Relaxed surfaces of ZnCN2 (P42/mmc)

Miller indices refer to the conventional cell with roughly a = 3.3 Å, c = 9.3 Å. A slab's termination, or an adsorbate's site, needn't be the most stable one. Unless it was free, the lattice is the bulk crystal's, which may come from another functional.

A (101) slab (8 C, 16 N and 8 Zn atoms), relaxed in r2SCAN+rVV10:
32
Lattice="3.3042 0 0 0 9.8815 0 0 0 24.8389" pbc="T T F"
N 1.652 7.748 7.025
Zn 0 6.738 7.254
N 0 2.746 7.492
C 1.652 8.867 7.567
C 0 3.897 7.782
N 1.652 0.063 8.11
N 0 5.103 8.121
Zn 0 1.149 8.505
Zn 0 5.462 10.06
N 1.652 6.566 10.37
N 0 1.54 10.47
C 0 2.704 10.845
C 1.652 7.685 10.864
N 0 3.868 11.224
N 1.652 8.81 11.345
Zn 0 9.864 11.69
Zn 0 4.375 13.149
N 1.652 5.429 13.494
N 0 0.49 13.614
C 0 1.653 13.994
C 1.652 6.554 13.975
N 0 2.817 14.369
N 1.652 7.673 14.469
Zn 0 8.777 14.779
Zn 0 3.208 16.334
N 1.652 4.294 16.729
N 0 9.136 16.718
C 0 0.461 17.057
N 0 1.611 17.347
C 1.652 5.372 17.272
Zn 0 7.5 17.585
N 1.652 6.491 17.814

A (110) slab (20 C, 40 N and 20 Zn atoms), relaxed in r2SCAN+rVV10:
80
Lattice="9.3127 0 0 0 9.3456 0 0 0 25.622" pbc="T T F"
N 5.719 0.661 7.943
N 3.594 5.334 7.943
C 4.587 1.103 7.992
N 3.407 1.484 8.024
N 8.059 3.237 7.984
C 9.238 3.621 7.98
N 1.057 4.066 7.958
C 4.725 5.776 7.992
N 5.906 6.157 8.024
N 1.254 7.91 7.984
C 0.075 8.293 7.98
N 8.256 8.739 7.958
Zn 7.461 1.406 8.476
Zn 2.8 3.322 8.475
Zn 1.852 6.079 8.476
Zn 6.513 7.994 8.475
Zn 2.335 0.009 8.898
Zn 6.977 4.682 8.898
N 1.208 0.873 10.336
N 5.866 3.732 10.303
N 8.104 5.546 10.336
N 3.447 8.405 10.303
C 9.311 1.027 10.375
N 8.096 1.21 10.387
N 3.424 3.575 10.385
C 4.646 3.67 10.362
C 0.002 5.7 10.375
N 1.217 5.883 10.387
N 5.889 8.248 10.385
C 4.667 8.342 10.362
Zn 6.991 0.06 11.564
Zn 2.322 4.733 11.564
Zn 6.982 4.611 11.742
Zn 2.331 9.284 11.742
N 1.218 3.512 12.7
N 8.095 8.185 12.7
N 3.441 1.168 12.811
C 4.665 1.168 12.811
N 5.888 1.168 12.811
C 0 3.505 12.811
N 3.425 5.841 12.811
C 4.648 5.841 12.811
N 5.872 5.841 12.811
C 0 8.177 12.811
N 8.095 3.497 12.922
N 1.218 8.17 12.922
Zn 2.331 2.398 13.88
Zn 6.982 7.071 13.88
Zn 6.991 2.276 14.058
Zn 2.322 6.949 14.058
N 8.096 1.126 15.235
C 9.311 1.309 15.247
N 5.889 3.434 15.237
N 1.217 5.799 15.235
C 0.002 5.982 15.247
N 3.424 8.107 15.237
N 1.208 1.463 15.286
N 3.447 3.277 15.319
C 4.667 3.34 15.26
N 8.104 6.136 15.286
C 4.646 8.012 15.26
N 5.866 7.95 15.319
Zn 2.335 2.327 16.724
Zn 6.977 7 16.724
Zn 7.461 0.93 17.146
Zn 6.513 3.688 17.147
Zn 1.852 5.603 17.146
Zn 2.8 8.361 17.147
N 3.407 0.852 17.598
C 4.587 1.233 17.63
C 0.075 3.389 17.642
N 1.254 3.772 17.638
N 5.906 5.525 17.598
C 4.725 5.906 17.63
C 9.238 8.062 17.642
N 8.059 8.445 17.638
N 5.719 1.675 17.679
N 8.256 2.943 17.664
N 3.594 6.348 17.679
N 1.057 7.616 17.664

A (111) slab (20 C, 40 N and 20 Zn atoms), relaxed in r2SCAN+rVV10 with the first 30 atoms held:
80
Lattice="9.3456 0 0 2.3364 9.6013 0 0 0 25.2709" pbc="T T F"
N 1.168 2.478 10.638
N 5.841 2.478 10.638
C 1.168 3.664 10.936
C 5.841 3.664 10.936
N 5.841 4.85 11.233
N 10.514 4.85 11.233
Zn 4.673 1.121 11.502
Zn 9.346 1.121 11.502
N 3.505 6.994 11.771
N 8.177 6.994 11.771
C 3.505 8.18 12.069
C 8.177 8.18 12.069
N 3.505 9.366 12.366
N 8.177 9.366 12.366
Zn 4.673 5.638 12.635
Zn 9.346 5.638 12.635
N 3.505 1.909 12.904
N 8.177 1.909 12.904
C 3.505 3.095 13.202
C 8.177 3.095 13.202
N 3.505 4.281 13.5
N 8.177 4.281 13.5
Zn 2.336 0.553 13.769
Zn 7.009 0.553 13.769
N 5.841 6.425 14.038
N 10.514 6.425 14.038
C 5.841 7.611 14.335
C 10.514 7.611 14.335
N 5.841 8.797 14.633
N 10.514 8.797 14.633
N 8.371 8.176 7.018
N 3.883 8.489 7.159
C 8.616 9.323 7.314
C 1.257 0.009 7.482
N 6.566 0.898 7.578
N 0.97 1.19 7.789
Zn 8.41 1.477 8.185
N 7.545 3.257 8.313
Zn 9.049 7.009 8.316
Zn 4.353 7.11 8.317
N 3.816 3.094 8.48
Zn 5.672 2.279 8.591
C 7.875 4.371 8.64
C 3.671 4.294 8.658
N 3.486 5.492 8.854
N 8.156 5.504 9.022
Zn 2.33 1.821 9.09
N 10.544 7.534 9.467
N 5.818 7.622 9.551
C 10.658 8.735 9.742
C 5.887 8.835 9.735
N 3.606 0.442 9.918
N 8.419 0.318 9.979
Zn 2.323 6.185 10.381
Zn 6.954 6.237 10.428
Zn 2.296 5.048 14.872
Zn 6.97 5.071 14.864
N 5.936 1.233 15.333
N 1.422 1.366 15.299
C 5.935 2.437 15.541
C 1.254 2.546 15.517
N 5.918 3.645 15.757
N 1.078 3.747 15.763
Zn 7.014 9.464 16.172
N 3.529 5.667 16.342
N 8.047 5.849 16.379
C 8.295 7.029 16.592
C 3.263 6.828 16.66
Zn 10.374 8.956 16.68
N 8.504 8.215 16.805
Zn 8.932 4.241 16.929
N 2.931 7.962 16.905
Zn 4.431 4.141 16.987
Zn 1.429 0.168 17.069
N 3.321 0.464 17.486
N 8.937 0.723 17.7
C 3.625 1.639 17.8
C 8.609 1.894 17.942
N 3.941 2.752 18.126
N 8.312 3.034 18.216

A (112) slab (10 C, 20 N and 10 Zn atoms), relaxed in r2SCAN+rVV10:
40
Lattice="4.6728 0 0 0 10.4193 0 0 0 23.3898" pbc="T T F"
N 2.877 2.794 6.792
N 4.132 8.003 6.792
C 3.194 3.796 7.366
C 3.815 9.006 7.366
Zn 2.531 1.181 7.681
Zn 4.478 6.391 7.681
N 3.477 4.838 7.992
N 3.532 10.048 7.992
N 1.124 1.514 9.043
N 1.213 6.724 9.043
C 1.126 2.608 9.591
Zn 2.343 5.175 9.59
C 1.21 7.818 9.591
Zn 4.666 10.385 9.59
N 1.14 3.7 10.14
N 1.197 8.91 10.14
N 3.511 0.452 11.141
N 3.498 5.661 11.141
C 3.505 1.542 11.695
Zn 4.663 4.147 11.695
C 3.505 6.752 11.695
Zn 2.346 9.357 11.695
N 3.498 2.633 12.249
N 3.511 7.843 12.249
N 1.14 4.594 13.25
N 1.197 9.804 13.25
C 1.21 0.476 13.799
Zn 2.343 3.119 13.8
C 1.126 5.686 13.799
Zn 4.666 8.329 13.8
N 1.213 1.571 14.347
N 1.124 6.78 14.347
N 3.477 3.456 15.397
N 3.532 8.666 15.397
Zn 4.478 1.903 15.708
Zn 2.531 7.113 15.708
C 3.194 4.498 16.024
C 3.815 9.708 16.024
N 4.132 0.291 16.598
N 2.877 5.501 16.598
